Relaxed point defects in AlGa4N5 (I-4)

Each is one defect in a periodic cell, named by the atoms that it adds and removes. Nearby atoms may have rearranged, and its site needn't be the most stable one. Unless it was free, the lattice is the bulk crystal's, which may come from another functional.

N in place of one Ga atom (Al8Ga31N41, charge +2), loosely relaxed in r2SCAN+rVV10:
80
Lattice="-7.0562 7.0562 0 -7.0562 -7.0562 0 -7.0562 0 8.9276" pbc="T T T"
N -5.643 -4.251 0.009
Ga -11.247 -1.448 0.001
Ga -2.836 1.371 0.012
Ga -5.633 2.813 0.003
Ga -8.448 4.28 0.006
Ga -4.283 -1.464 0.059
Al -14.061 0.042 0.066
N -6.765 -3.684 0.892
N -11.553 2.291 0.926
N -8.424 -6.382 1.09
N -9.813 -2.194 1.132
N -12.686 -0.697 1.085
N -5.717 -0.685 1.083
N -8.503 0.714 1.066
N -4.208 2.133 1.147
N -7.051 3.538 1.113
N -9.902 4.911 1.145
Ga -7.701 -5.005 2.218
Al -10.549 -3.551 2.215
Ga -13.383 -2.122 2.237
Ga -6.303 -2.121 2.22
Ga -9.159 -0.715 2.216
Ga -12.04 0.71 2.217
Ga -4.959 0.711 2.233
Ga -7.789 2.12 2.212
Al -10.646 3.576 2.205
Ga -9.162 6.34 2.247
N -9.133 -4.211 3.274
N -11.927 -2.854 3.299
N -10.587 0.02 3.318
N -3.532 0.001 3.348
N -9.275 2.825 3.261
N -11.975 4.217 3.343
N -14.786 -1.392 3.38
N -7.728 -1.407 3.357
N -13.403 1.36 3.409
N -6.396 1.379 3.362
Ga -9.842 -5.638 4.442
Ga -12.688 -4.244 4.429
Ga -8.507 4.222 4.43
Ga -8.473 -2.827 4.481
Ga -11.293 -1.429 4.458
Al -14.102 -0.036 4.493
Al -7.05 0 4.461
Ga -9.877 1.418 4.475
Ga -12.689 2.814 4.499
Ga -11.296 5.658 4.491
N -11.253 -4.895 5.587
N -14.119 -3.55 5.551
N -12.725 -0.753 5.596
N -5.679 -0.627 5.595
N -15.479 0.687 5.554
N -8.411 0.686 5.581
N -11.269 2.118 5.632
N -14.104 3.551 5.603
N -9.902 4.89 5.613
N -9.928 -2.16 5.653
Ga -11.946 -6.297 6.712
Al -10.592 -3.579 6.722
Ga -13.455 -2.173 6.717
Ga -16.22 -0.717 6.679
Ga -9.16 -0.715 6.718
Ga -12.017 0.682 6.717
Ga -14.81 2.118 6.704
Ga -7.758 2.145 6.709
Al -10.587 3.507 6.7
Ga -13.379 4.968 6.721
N -14.8 -1.391 7.845
N -10.618 -0.08 7.833
N -17.63 -0.002 7.814
N -9.207 2.797 7.785
N -16.249 2.88 7.79
N -11.946 4.206 7.789
N -7.692 -1.297 7.862
N -13.434 1.374 7.853
N -12.111 -3.136 8.005
N -13.265 -5.394 8.073
Ga -15.483 -2.87 8.871
Al -14.15 0.012 8.923
Ga -16.965 1.454 8.873

N in place of one Ga atom (Al8Ga31N41, charge -2), loosely relaxed in r2SCAN+rVV10:
80
Lattice="-7.0562 7.0562 0 -7.0562 -7.0562 0 -7.0562 0 8.9276" pbc="T T T"
Ga -11.295 -1.399 0.003
Ga -9.847 1.459 0.03
Ga -8.474 4.253 0.002
Al -7.086 -6.972 0.092
N -6.233 -4.927 0.34
N -7.079 -3.758 0.92
N -5.64 -0.711 1.045
N -8.545 -6.403 1.113
N -9.875 -2.161 1.122
N -12.734 -0.691 1.084
N -8.348 0.66 1.067
N -4.225 2.158 1.143
N -7.051 3.534 1.117
N -9.881 4.914 1.157
N -10.92 2.069 1.364
Ga -6.28 -2.242 2.069
Ga -12.005 0.804 2.131
Ga -7.799 -5.006 2.21
Al -10.58 -3.525 2.223
Ga -13.399 -2.095 2.236
Ga -9.144 -0.7 2.205
Ga -4.956 0.69 2.209
Ga -7.775 2.108 2.229
Al -10.517 3.527 2.253
Ga -9.207 6.332 2.25
N -9.215 -4.212 3.315
N -11.959 -2.845 3.311
N -7.667 -1.438 3.293
N -10.569 -0.032 3.343
N -11.941 4.222 3.303
N -14.797 -1.348 3.378
N -3.552 0.011 3.369
N -13.436 1.395 3.363
N -6.358 1.375 3.371
N -9.129 2.891 3.382
Ga -8.447 -2.816 4.433
Al -14.1 0.023 4.45
Al -7.042 -0.022 4.426
Ga -9.871 1.419 4.413
Ga -12.688 2.826 4.431
Ga -9.89 -5.622 4.478
Ga -12.696 -4.233 4.465
Ga -11.272 -1.417 4.467
Ga -8.454 4.283 4.491
Ga -11.335 5.665 4.483
N -12.732 -0.662 5.515
N -15.488 0.7 5.539
N -8.418 0.679 5.509
N -11.265 -4.88 5.619
N -14.103 -3.497 5.578
N -9.843 -2.145 5.586
N -5.692 -0.618 5.601
N -11.265 2.159 5.576
N -14.083 3.554 5.574
N -9.919 4.94 5.612
Al -10.582 -3.494 6.713
Ga -13.34 -2.118 6.72
Ga -16.24 -0.675 6.701
Ga -9.146 -0.698 6.69
Ga -11.985 0.706 6.665
Ga -14.806 2.128 6.685
Ga -7.818 2.15 6.653
Al -10.619 3.545 6.662
Ga -13.417 4.99 6.722
Ga -12.051 -6.215 6.792
N -11.898 -2.756 7.692
N -9.269 2.849 7.733
N -14.801 -1.371 7.815
N -17.657 0.043 7.825
N -10.568 0.024 7.785
N -13.407 1.38 7.822
N -16.226 2.859 7.762
N -11.969 4.228 7.775
N -13.595 -5.569 7.918
N -7.732 -1.335 7.88
Ga -15.531 -2.846 8.851
Ga -11.271 -1.476 8.876
Al -14.073 -0.02 8.902
Ga -9.901 1.423 8.91
Ga -12.7 2.825 8.919

N in place of one Ga atom (Al8Ga31N41, charge -4), loosely relaxed in r2SCAN+rVV10:
80
Lattice="-7.0562 7.0562 0 -7.0562 -7.0562 0 -7.0562 0 8.9276" pbc="T T T"
Ga -8.451 -2.81 0
Ga -10.005 1.406 -0.001
Ga -8.531 4.198 0.016
N -11.889 1.79 0.463
N -8.434 -6.336 1.08
N -9.955 -2.152 1.127
N -12.823 -0.828 1.064
N -5.657 -0.644 1.083
N -8.42 0.622 1.059
N -4.221 2.163 1.142
N -7.096 3.468 1.116
N -7.155 -3.415 1.168
N -9.868 5.009 1.181
N -10.759 2.169 1.592
Ga -12.048 0.74 2.07
Ga -7.708 -4.876 2.151
Al -10.593 -3.521 2.228
Ga -13.438 -2.171 2.237
Ga -6.36 -2.102 2.191
Ga -9.191 -0.726 2.212
Ga -4.958 0.725 2.237
Ga -7.841 2.065 2.22
Ga -9.138 6.425 2.245
Al -10.5 3.701 2.354
N -9.226 -4.215 3.311
N -11.987 -2.882 3.329
N -10.642 -0.052 3.31
N -13.426 1.398 3.341
N -11.969 4.296 3.343
N -14.788 -1.351 3.393
N -7.751 -1.351 3.388
N -3.526 0.038 3.365
N -6.385 1.377 3.385
N -9.12 2.917 3.409
Ga -8.481 -2.811 4.432
Al -14.089 0.04 4.437
Ga -9.932 1.42 4.366
Ga -12.693 2.836 4.405
Ga -9.883 -5.6 4.489
Ga -12.704 -4.26 4.499
Ga -11.305 -1.435 4.463
Al -7.082 0.009 4.479
Ga -8.419 4.275 4.52
Ga -11.316 5.69 4.495
N -12.745 -0.659 5.523
N -5.695 -0.68 5.545
N -15.48 0.692 5.528
N -8.517 0.687 5.474
N -11.275 -4.909 5.64
N -14.09 -3.506 5.611
N -9.891 -2.171 5.587
N -11.286 2.166 5.573
N -14.12 3.519 5.555
N -9.901 4.913 5.591
Al -10.619 -3.519 6.741
Ga -16.2 -0.722 6.676
Ga -9.178 -0.707 6.674
Ga -11.994 0.711 6.67
Ga -14.837 2.114 6.698
Ga -7.798 2.098 6.678
Al -10.603 3.538 6.665
Ga -13.442 4.963 6.686
Ga -12.055 -6.292 6.812
Ga -13.34 -2.127 6.76
N -13.637 -5.887 7.653
N -11.866 -2.679 7.709
N -17.621 -0.091 7.742
N -11.997 4.186 7.744
N -14.786 -1.367 7.817
N -7.802 -1.444 7.845
N -10.566 0.06 7.803
N -13.428 1.369 7.826
N -16.277 2.81 7.777
N -9.239 2.886 7.752
Ga -18.393 -1.424 8.906
Ga -11.292 -1.419 8.918
Al -14.105 -0.018 8.919
Al -7.069 -0.001 8.902
Ga -9.855 1.458 8.913
Ga -12.715 2.812 8.916

N in place of one Ga atom (Al8Ga31N41, charge +1, atomic moments summing to 0.8 μB), loosely relaxed in r2SCAN+rVV10:
80
Lattice="-7.0562 7.0562 0 -7.0562 -7.0562 0 -7.0562 0 8.9276" pbc="T T T"
Ga -11.248 -1.458 0.018
Ga -2.818 1.397 0.016
Ga -5.635 2.807 0.004
Ga -8.476 4.258 0.002
Al -14.094 -0.021 0.098
N -5.752 -4.456 0.184
N -6.807 -3.78 0.968
N -8.509 0.717 1.05
N -11.612 2.202 0.998
N -8.449 -6.412 1.115
N -9.8 -2.202 1.14
N -12.696 -0.734 1.112
N -5.703 -0.687 1.062
N -7.06 3.527 1.109
N -9.93 4.896 1.132
N -4.207 2.139 1.153
Al -10.554 -3.55 2.229
Ga -6.282 -2.143 2.183
Ga -9.142 -0.715 2.212
Ga -4.962 0.701 2.223
Ga -7.795 2.112 2.209
Al -10.673 3.552 2.188
Ga -7.744 -5.031 2.254
Ga -13.4 -2.146 2.255
Ga -12.043 0.67 2.257
Ga -9.196 6.307 2.252
N -9.158 -4.222 3.3
N -11.93 -2.853 3.311
N -7.692 -1.406 3.329
N -10.561 0.016 3.324
N -9.28 2.828 3.252
N -11.975 4.214 3.344
N -14.805 -1.402 3.386
N -3.547 -0.003 3.356
N -13.42 1.356 3.418
N -6.393 1.382 3.358
Ga -12.693 -4.242 4.446
Ga -8.512 4.213 4.443
Ga -9.87 -5.644 4.465
Ga -8.442 -2.817 4.453
Ga -11.279 -1.417 4.459
Al -14.125 -0.027 4.484
Al -7.037 0 4.457
Ga -9.857 1.422 4.479
Ga -12.684 2.806 4.495
Ga -11.306 5.654 4.499
N -12.723 -0.681 5.529
N -11.263 -4.889 5.606
N -14.118 -3.532 5.56
N -9.856 -2.125 5.584
N -5.68 -0.623 5.611
N -15.495 0.683 5.559
N -8.379 0.708 5.581
N -11.252 2.138 5.621
N -14.096 3.543 5.599
N -9.908 4.894 5.619
Al -10.577 -3.495 6.674
Ga -13.387 -2.111 6.681
Ga -16.221 -0.722 6.695
Ga -9.149 -0.696 6.703
Ga -12.003 0.698 6.697
Ga -14.821 2.114 6.704
Ga -7.725 2.157 6.742
Al -10.576 3.511 6.706
Ga -13.382 4.96 6.725
Ga -11.966 -6.276 6.755
N -11.919 -2.75 7.683
N -14.788 -1.389 7.838
N -17.641 -0.012 7.828
N -10.572 0.009 7.808
N -13.429 1.376 7.843
N -9.191 2.819 7.792
N -16.268 2.872 7.775
N -11.943 4.201 7.794
N -7.707 -1.329 7.864
N -13.322 -5.495 8.155
Ga -15.447 -2.871 8.877
Ga -11.317 -1.427 8.892
Al -14.144 0.011 8.914
Ga -17.006 1.463 8.875

N in place of one Ga atom (Al8Ga31N41, charge -1, atomic moments summing to 0.7 μB), loosely relaxed in r2SCAN+rVV10:
80
Lattice="-7.0562 7.0562 0 -7.0562 -7.0562 0 -7.0562 0 8.9276" pbc="T T T"
Ga -11.283 -1.409 0.003
Ga -9.86 1.466 0.026
Ga -8.475 4.251 0
Al -14.134 0.027 0.086
N -6.293 -4.919 0.38
N -7.046 -3.754 0.905
N -5.657 -0.713 1.045
N -8.511 -6.398 1.109
N -9.855 -2.169 1.124
N -12.719 -0.69 1.09
N -8.377 0.675 1.066
N -4.22 2.152 1.143
N -7.048 3.537 1.114
N -9.888 4.913 1.148
N -11.086 2.119 1.248
Ga -6.274 -2.21 2.109
Ga -7.803 -5.013 2.249
Al -10.578 -3.528 2.22
Ga -13.395 -2.102 2.237
Ga -9.132 -0.706 2.206
Ga -4.957 0.69 2.207
Ga -11.978 0.768 2.175
Ga -7.765 2.111 2.225
Al -10.545 3.523 2.225
Ga -9.202 6.328 2.244
N -9.21 -4.209 3.316
N -11.95 -2.843 3.309
N -7.667 -1.431 3.305
N -10.551 -0.02 3.341
N -9.161 2.872 3.343
N -11.943 4.22 3.306
N -14.796 -1.356 3.374
N -3.549 0.01 3.36
N -13.425 1.388 3.366
N -6.359 1.377 3.368
Ga -8.446 -2.814 4.442
Al -7.038 -0.011 4.436
Ga -9.86 1.423 4.435
Ga -12.684 2.822 4.441
Ga -9.893 -5.628 4.478
Ga -12.694 -4.231 4.459
Ga -11.271 -1.415 4.464
Al -14.102 0.015 4.453
Ga -8.468 4.27 4.469
Ga -11.324 5.666 4.482
N -12.727 -0.661 5.511
N -15.488 0.702 5.536
N -8.403 0.692 5.534
N -11.271 -4.881 5.622
N -14.107 -3.496 5.565
N -9.847 -2.141 5.585
N -5.687 -0.612 5.607
N -11.261 2.156 5.583
N -14.081 3.553 5.576
N -9.916 4.93 5.608
Al -10.587 -3.49 6.715
Ga -13.339 -2.111 6.71
Ga -16.234 -0.681 6.689
Ga -9.153 -0.697 6.69
Ga -11.988 0.704 6.67
Ga -14.807 2.127 6.687
Ga -7.806 2.175 6.662
Al -10.615 3.54 6.666
Ga -13.407 4.982 6.718
Ga -12.014 -6.235 6.787
N -11.916 -2.774 7.699
N -9.258 2.846 7.74
N -14.799 -1.366 7.809
N -17.645 0.034 7.828
N -10.569 0.021 7.791
N -13.409 1.38 7.825
N -16.23 2.861 7.761
N -11.963 4.226 7.777
N -7.728 -1.336 7.867
N -13.551 -5.516 7.976
Ga -15.529 -2.833 8.832
Ga -11.284 -1.478 8.869
Al -14.088 -0.011 8.9
Ga -9.897 1.417 8.914
Ga -12.696 2.823 8.917

N in place of one Ga atom (Al8Ga31N41, charge -3, atomic moments summing to 0.7 μB), loosely relaxed in r2SCAN+rVV10:
80
Lattice="-7.0562 7.0562 0 -7.0562 -7.0562 0 -7.0562 0 8.9276" pbc="T T T"
Ga -8.431 -2.828 0.008
Ga -8.511 4.218 0.012
N -11.945 1.813 0.455
N -8.436 -6.347 1.082
N -9.933 -2.151 1.136
N -12.788 -0.776 1.066
N -5.658 -0.653 1.087
N -8.407 0.65 1.077
N -4.218 2.164 1.144
N -7.079 3.492 1.119
N -7.12 -3.452 1.166
N -9.88 4.972 1.172
N -10.924 2.158 1.429
Ga -7.734 -4.884 2.167
Al -10.588 -3.521 2.231
Ga -13.422 -2.146 2.236
Ga -6.359 -2.114 2.193
Ga -9.181 -0.723 2.219
Ga -12.092 0.709 2.162
Ga -4.95 0.721 2.234
Ga -7.791 2.082 2.238
Ga -9.151 6.405 2.232
Al -10.523 3.647 2.313
N -9.227 -4.216 3.319
N -11.978 -2.864 3.325
N -10.636 -0.029 3.311
N -11.961 4.263 3.329
N -14.794 -1.357 3.383
N -7.746 -1.352 3.385
N -3.526 0.026 3.359
N -13.446 1.398 3.367
N -6.371 1.381 3.392
N -9.162 2.885 3.36
Ga -8.481 -2.809 4.436
Ga -9.925 1.415 4.398
Ga -12.695 2.838 4.428
Ga -9.888 -5.611 4.485
Ga -12.698 -4.246 4.498
Ga -11.303 -1.426 4.471
Al -14.109 0.024 4.455
Al -7.073 0.009 4.48
Ga -8.447 4.264 4.493
Ga -11.314 5.674 4.481
N -12.748 -0.663 5.528
N -5.683 -0.684 5.541
N -15.493 0.688 5.543
N -8.511 0.686 5.475
N -11.272 -4.906 5.635
N -14.109 -3.504 5.588
N -9.888 -2.158 5.589
N -11.284 2.166 5.586
N -14.117 3.529 5.561
N -9.904 4.918 5.6
Al -10.618 -3.511 6.728
Ga -16.213 -0.719 6.697
Ga -9.171 -0.702 6.681
Ga -11.996 0.707 6.678
Ga -14.824 2.117 6.687
Ga -7.803 2.105 6.67
Al -10.6 3.539 6.677
Ga -13.433 4.971 6.69
Ga -12.063 -6.286 6.791
Ga -13.351 -2.135 6.755
N -13.636 -5.87 7.641
N -11.885 -2.716 7.717
N -14.791 -1.367 7.83
N -17.63 -0.041 7.794
N -10.569 0.049 7.807
N -13.428 1.376 7.831
N -16.263 2.832 7.767
N -9.236 2.883 7.758
N -11.989 4.201 7.755
N -7.786 -1.43 7.85
Ga -18.372 -1.434 8.917
Ga -11.301 -1.431 8.907
Al -14.096 -0.016 8.923
Al -7.067 0.021 8.894
Ga -16.94 1.419 8.899
Ga -9.857 1.452 8.914
Ga -12.705 2.816 8.918

N in place of one Al atom (Al7Ga32N41, charge +2), loosely relaxed in r2SCAN+rVV10:
80
Lattice="-7.0562 7.0562 0 -7.0562 -7.0562 0 -7.0562 0 8.9276" pbc="T T T"
Ga -4.266 -1.455 0.009
Al -7.065 0.002 0.001
N -0.009 0.001 0.001
Ga -9.861 1.461 0.01
Ga -5.68 -4.266 0.053
Ga -8.447 4.273 0.055
N -8.201 -6.496 0.899
N -12.984 -0.555 0.896
N -7.101 -3.519 1.11
N -9.976 -2.113 1.13
N -5.686 -0.692 1.079
N -8.441 0.698 1.081
N -4.15 2.118 1.132
N -11.283 2.158 1.148
N -7.023 3.526 1.111
N -9.9 4.902 1.149
Ga -7.733 -4.943 2.224
Al -10.591 -3.526 2.215
Ga -13.45 -2.107 2.226
Ga -6.367 -2.099 2.233
Ga -9.194 -0.694 2.213
Ga -4.935 0.697 2.212
Ga -12.064 0.765 2.216
Ga -7.76 2.104 2.233
Al -10.593 3.53 2.245
Ga -9.121 6.295 2.218
N -9.206 -4.231 3.29
N -11.975 -2.82 3.291
N -10.651 -0.004 3.303
N -3.477 0.011 3.304
N -9.206 2.841 3.314
N -11.978 4.22 3.315
N -14.787 -1.385 3.403
N -7.771 -1.371 3.363
N -13.449 1.389 3.402
N -6.354 1.377 3.363
Al -7.063 0.002 4.435
Ga -9.911 1.416 4.438
Ga -11.273 5.644 4.438
Ga -9.878 -5.636 4.473
Ga -12.703 -4.24 4.455
Ga -8.481 -2.811 4.453
Ga -11.306 -1.414 4.474
Al -14.118 0.002 4.494
Ga -12.706 2.848 4.489
Ga -8.48 4.212 4.489
N -5.674 -0.665 5.525
N -8.451 0.672 5.525
N -11.296 -4.909 5.637
N -14.112 -3.582 5.624
N -9.885 -2.139 5.638
N -12.745 -0.705 5.566
N -15.494 0.71 5.564
N -11.281 2.144 5.614
N -14.127 3.59 5.623
N -9.902 4.917 5.615
Ga -12.011 -6.382 6.704
Al -10.59 -3.525 6.713
Ga -13.424 -2.127 6.716
Ga -16.221 -0.695 6.696
Ga -9.176 -0.665 6.704
Ga -12.02 0.7 6.696
Ga -14.815 2.131 6.714
Ga -7.826 2.06 6.711
Al -10.594 3.53 6.684
Ga -13.358 5.003 6.709
N -12.002 -2.908 7.797
N -14.814 -1.375 7.849
N -17.642 0.043 7.818
N -10.598 -0.034 7.818
N -13.425 1.38 7.849
N -9.221 2.84 7.779
N -16.233 2.915 7.797
N -11.966 4.224 7.779
N -13.56 -5.911 8.026
N -7.621 -1.134 8.032
Ga -15.578 -2.796 8.919
Ga -18.39 -1.381 8.872
Ga -9.85 1.386 8.875
Ga -12.662 2.8 8.92

N in place of one Al atom (Al7Ga32N41, charge -2), loosely relaxed in r2SCAN+rVV10:
80
Lattice="-7.0562 7.0562 0 -7.0562 -7.0562 0 -7.0562 0 8.9276" pbc="T T T"
Ga -5.604 2.811 0.002
N -7.308 6.557 0.695
N -7.057 -3.488 1.11
N -9.979 -2.109 1.124
N -5.665 -0.667 1.067
N -8.439 0.684 1.074
N -4.129 2.116 1.118
N -11.275 2.178 1.147
N -7.036 3.516 1.109
N -9.888 4.921 1.147
N -8.259 -6.435 1.194
N -12.913 -0.607 1.196
Ga -7.706 -4.922 2.245
Al -10.586 -3.528 2.21
Ga -6.335 -2.088 2.224
Ga -9.185 -0.704 2.216
Ga -4.916 0.712 2.219
Ga -12.035 0.76 2.222
Ga -7.761 2.111 2.216
Al -10.574 3.548 2.207
Ga -13.474 -2.112 2.264
Ga -9.105 6.308 2.254
N -9.194 -4.207 3.278
N -11.98 -2.865 3.283
N -10.605 0.02 3.319
N -3.511 -0.004 3.342
N -9.205 2.859 3.299
N -11.946 4.224 3.302
N -7.745 -1.367 3.363
N -13.409 1.39 3.411
N -6.359 1.378 3.361
N -14.803 -1.389 3.471
Ga -9.865 -5.627 4.446
Ga -11.33 -1.423 4.413
Ga -9.87 1.43 4.447
Ga -12.683 -4.24 4.467
Ga -8.478 -2.817 4.462
Al -14.113 0.016 4.489
Al -7.052 0.005 4.454
Ga -12.661 2.821 4.453
Ga -8.488 4.227 4.495
Ga -11.288 5.649 4.462
N -9.962 -2.157 5.52
N -5.666 -0.678 5.515
N -8.436 0.71 5.505
N -14.089 3.481 5.509
N -11.243 -4.901 5.584
N -14.108 -3.512 5.565
N -12.725 -0.662 5.551
N -15.498 0.693 5.557
N -11.246 2.164 5.616
N -9.913 4.907 5.629
Ga -9.162 -0.723 6.623
Ga -13.416 4.944 6.646
Ga -12.051 -6.319 6.704
Al -10.568 -3.516 6.681
Ga -13.393 -2.106 6.692
Ga -16.245 -0.693 6.707
Ga -11.977 0.721 6.704
Ga -14.834 2.146 6.703
Ga -7.72 2.087 6.712
Al -10.582 3.534 6.723
N -7.894 -1.675 7.49
N -13.376 -5.568 7.771
N -11.935 -2.796 7.769
N -14.799 -1.365 7.84
N -17.674 0 7.812
N -10.538 0.017 7.8
N -13.417 1.386 7.838
N -16.283 2.821 7.791
N -9.188 2.851 7.777
N -11.978 4.224 7.78
Ga -12.706 -4.239 8.881
Ga -15.562 -2.797 8.927
Ga -11.259 -1.401 8.916
Ga -18.51 -1.343 8.923
Al -14.11 0.012 8.919
Ga -16.953 1.427 8.915
Ga -9.705 1.361 8.921
Ga -15.472 4.344 8.904

N in place of one Al atom (Al7Ga32N41, charge -4), loosely relaxed in r2SCAN+rVV10:
80
Lattice="-7.0562 7.0562 0 -7.0562 -7.0562 0 -7.0562 0 8.9276" pbc="T T T"
Ga -5.536 -4.214 0.007
Ga -8.463 -2.771 0.009
Ga -11.331 -1.435 0.016
Ga -4.258 -1.375 0.015
Al -7.053 0.023 0.009
Ga -9.901 1.344 0.016
Ga -8.494 4.145 0.007
N -8.632 -6.276 1.066
N -7.009 -3.499 1.095
N -5.697 -0.658 1.122
N -8.428 0.661 1.118
N -4.285 2.204 1.146
N -9.913 4.889 1.142
N -9.866 -2.147 1.182
N -12.623 -0.76 1.166
N -11.213 2.137 1.205
N -7.087 3.483 1.168
Ga -7.742 -4.96 2.141
Al -10.585 -3.523 2.239
Ga -13.384 -2.101 2.21
Ga -11.996 0.648 2.201
Ga -4.945 0.746 2.242
Ga -9.13 6.346 2.15
Ga -6.355 -2.096 2.257
Ga -9.166 -0.72 2.281
Ga -7.761 2.077 2.285
Al -10.549 3.514 2.254
N -9.162 -4.197 3.276
N -11.963 -2.875 3.349
N -3.507 0.002 3.308
N -13.418 1.357 3.329
N -11.943 4.215 3.297
N -14.809 -1.395 3.358
N -7.724 -1.366 3.427
N -10.552 0.014 3.406
N -6.369 1.356 3.433
N -9.196 2.824 3.362
Ga -9.828 -5.624 4.402
Al -14.12 -0.011 4.408
Ga -12.677 2.782 4.403
Ga -11.275 5.656 4.431
Ga -12.697 -4.247 4.536
Ga -8.494 -2.803 4.518
Ga -11.275 -1.436 4.491
Ga -8.429 4.218 4.488
Al -7.059 0.002 4.555
Ga -9.819 1.387 4.563
N -11.176 -4.914 5.542
N -12.775 -0.687 5.503
N -5.635 -0.706 5.544
N -15.472 0.675 5.514
N -14.073 3.463 5.492
N -14.125 -3.547 5.63
N -9.916 -2.135 5.636
N -11.273 2.161 5.608
N -9.892 4.929 5.565
N -8.402 0.677 5.662
Ga -11.907 -6.358 6.68
Al -10.58 -3.528 6.697
Ga -13.378 -2.138 6.699
Ga -16.177 -0.725 6.677
Ga -12.099 0.716 6.65
Ga -14.866 2.146 6.676
Al -10.59 3.577 6.661
Ga -13.384 4.904 6.676
Ga -9.042 -0.608 7.048
Ga -7.73 1.928 7.069
N -14.881 5.175 7.622
N -13.058 -5.413 7.678
N -11.91 -2.767 7.793
N -14.75 -1.347 7.844
N -17.581 -0.084 7.808
N -10.789 0.034 7.796
N -13.49 1.413 7.837
N -16.338 2.726 7.794
N -9.252 3.029 7.762
N -11.951 4.19 7.767
N -8.271 0.593 8.536
Ga -9.991 1.512 8.789
Ga -12.749 2.855 8.916

N in place of one Al atom (Al7Ga32N41, charge +1, atomic moments summing to 0.8 μB), loosely relaxed in r2SCAN+rVV10:
80
Lattice="-7.0562 7.0562 0 -7.0562 -7.0562 0 -7.0562 0 8.9276" pbc="T T T"
Ga -8.503 -2.799 0.008
Ga -4.241 -1.426 0.009
Al -7.06 0.006 0.002
N -13.903 0.126 0.024
Ga -9.868 1.43 0.009
Ga -5.629 -4.213 0.088
N -12.894 -0.461 0.918
N -8.331 -6.357 1.067
N -7.08 -3.498 1.134
N -9.966 -2.114 1.138
N -5.681 -0.683 1.082
N -8.436 0.694 1.088
N -4.189 2.135 1.129
N -7.054 3.54 1.094
N -9.889 4.914 1.15
N -11.24 2.184 1.172
Al -10.614 -3.521 2.214
Ga -13.469 -2.061 2.17
Ga -9.182 -0.695 2.228
Ga -4.944 0.71 2.219
Ga -12.018 0.789 2.239
Ga -7.759 2.117 2.231
Ga -9.124 6.346 2.205
Ga -7.76 -4.921 2.256
Ga -6.354 -2.083 2.252
Al -10.562 3.557 2.256
N -9.241 -4.208 3.308
N -12.016 -2.807 3.258
N -10.622 0.007 3.328
N -3.505 0.008 3.319
N -9.19 2.849 3.329
N -11.962 4.225 3.321
N -14.791 -1.38 3.392
N -7.766 -1.37 3.383
N -13.435 1.386 3.395
N -6.369 1.377 3.373
Ga -12.716 -4.228 4.445
Ga -11.333 -1.419 4.446
Ga -9.896 -5.634 4.467
Ga -8.499 -2.819 4.46
Al -14.121 0.004 4.477
Al -7.062 0.002 4.46
Ga -9.882 1.423 4.464
Ga -12.688 2.827 4.469
Ga -8.459 4.221 4.493
Ga -11.274 5.648 4.454
N -5.68 -0.681 5.545
N -15.507 0.693 5.543
N -11.321 -4.917 5.629
N -14.107 -3.587 5.643
N -9.95 -2.167 5.585
N -12.753 -0.697 5.56
N -8.44 0.67 5.556
N -11.267 2.147 5.619
N -14.123 3.516 5.555
N -9.894 4.91 5.617
Ga -11.997 -6.391 6.701
Al -10.607 -3.537 6.698
Ga -13.416 -2.119 6.719
Ga -16.214 -0.703 6.691
Ga -9.2 -0.73 6.674
Ga -12.015 0.704 6.699
Ga -14.832 2.114 6.693
Al -10.581 3.527 6.696
Ga -13.407 4.931 6.67
Ga -7.797 2.04 6.755
N -7.817 -1.523 7.715
N -11.986 -2.879 7.801
N -17.638 0.016 7.813
N -10.591 -0.013 7.809
N -13.437 1.382 7.84
N -16.283 2.832 7.77
N -9.203 2.842 7.793
N -11.971 4.221 7.772
N -14.809 -1.373 7.854
N -13.459 -5.867 8.123
Ga -18.384 -1.393 8.876
Ga -9.84 1.389 8.914
Ga -12.687 2.812 8.914
Ga -15.548 4.225 8.918

N in place of one Al atom (Al7Ga32N41, charge -1, atomic moments summing to 0.8 μB), loosely relaxed in r2SCAN+rVV10:
80
Lattice="-7.0562 7.0562 0 -7.0562 -7.0562 0 -7.0562 0 8.9276" pbc="T T T"
N -7.318 6.536 0.78
N -7.059 -3.488 1.1
N -9.982 -2.107 1.12
N -5.663 -0.671 1.064
N -8.44 0.688 1.068
N -4.125 2.11 1.116
N -11.277 2.181 1.137
N -7.035 3.516 1.105
N -9.885 4.914 1.143
N -8.226 -6.456 1.155
N -12.938 -0.585 1.156
Ga -7.689 -4.913 2.235
Al -10.579 -3.531 2.202
Ga -6.338 -2.088 2.218
Ga -9.187 -0.699 2.21
Ga -4.924 0.71 2.215
Ga -12.036 0.785 2.226
Ga -7.765 2.108 2.216
Al -10.58 3.544 2.212
Ga -13.454 -2.145 2.276
Ga -9.147 6.296 2.27
N -9.186 -4.22 3.265
N -11.962 -2.858 3.288
N -10.618 0.016 3.311
N -3.514 0.001 3.342
N -9.207 2.856 3.299
N -11.953 4.225 3.304
N -14.8 -1.389 3.446
N -7.75 -1.367 3.354
N -13.416 1.397 3.416
N -6.359 1.38 3.357
Ga -9.864 -5.626 4.45
Ga -8.474 -2.819 4.441
Ga -11.313 -1.419 4.432
Al -7.056 0.007 4.448
Ga -9.876 1.428 4.446
Ga -12.687 -4.242 4.464
Al -14.111 0.01 4.488
Ga -12.672 2.835 4.47
Ga -8.488 4.225 4.491
Ga -11.294 5.647 4.467
N -9.927 -2.156 5.543
N -12.723 -0.67 5.549
N -5.672 -0.677 5.517
N -8.44 0.704 5.504
N -14.106 3.509 5.537
N -11.245 -4.898 5.58
N -14.109 -3.514 5.561
N -15.497 0.69 5.555
N -11.252 2.162 5.616
N -9.911 4.908 5.626
Ga -9.143 -0.722 6.639
Ga -12.056 -6.316 6.701
Al -10.575 -3.519 6.676
Ga -13.397 -2.109 6.691
Ga -16.245 -0.696 6.706
Ga -11.979 0.715 6.698
Ga -14.825 2.13 6.698
Ga -7.72 2.086 6.706
Al -10.581 3.531 6.716
Ga -13.424 4.961 6.663
N -7.815 -1.518 7.648
N -13.389 -5.588 7.78
N -11.938 -2.803 7.762
N -14.801 -1.366 7.837
N -17.676 0.009 7.813
N -10.541 0.004 7.795
N -13.415 1.381 7.836
N -16.273 2.833 7.776
N -9.188 2.845 7.778
N -11.98 4.221 7.774
Ga -12.711 -4.241 8.87
Ga -15.562 -2.795 8.919
Ga -18.487 -1.36 8.899
Ga -11.266 -1.41 8.911
Al -14.109 0.007 8.917
Ga -16.949 1.432 8.914
Ga -9.735 1.36 8.896
Ga -12.659 2.805 8.923
Ga -15.493 4.296 8.892
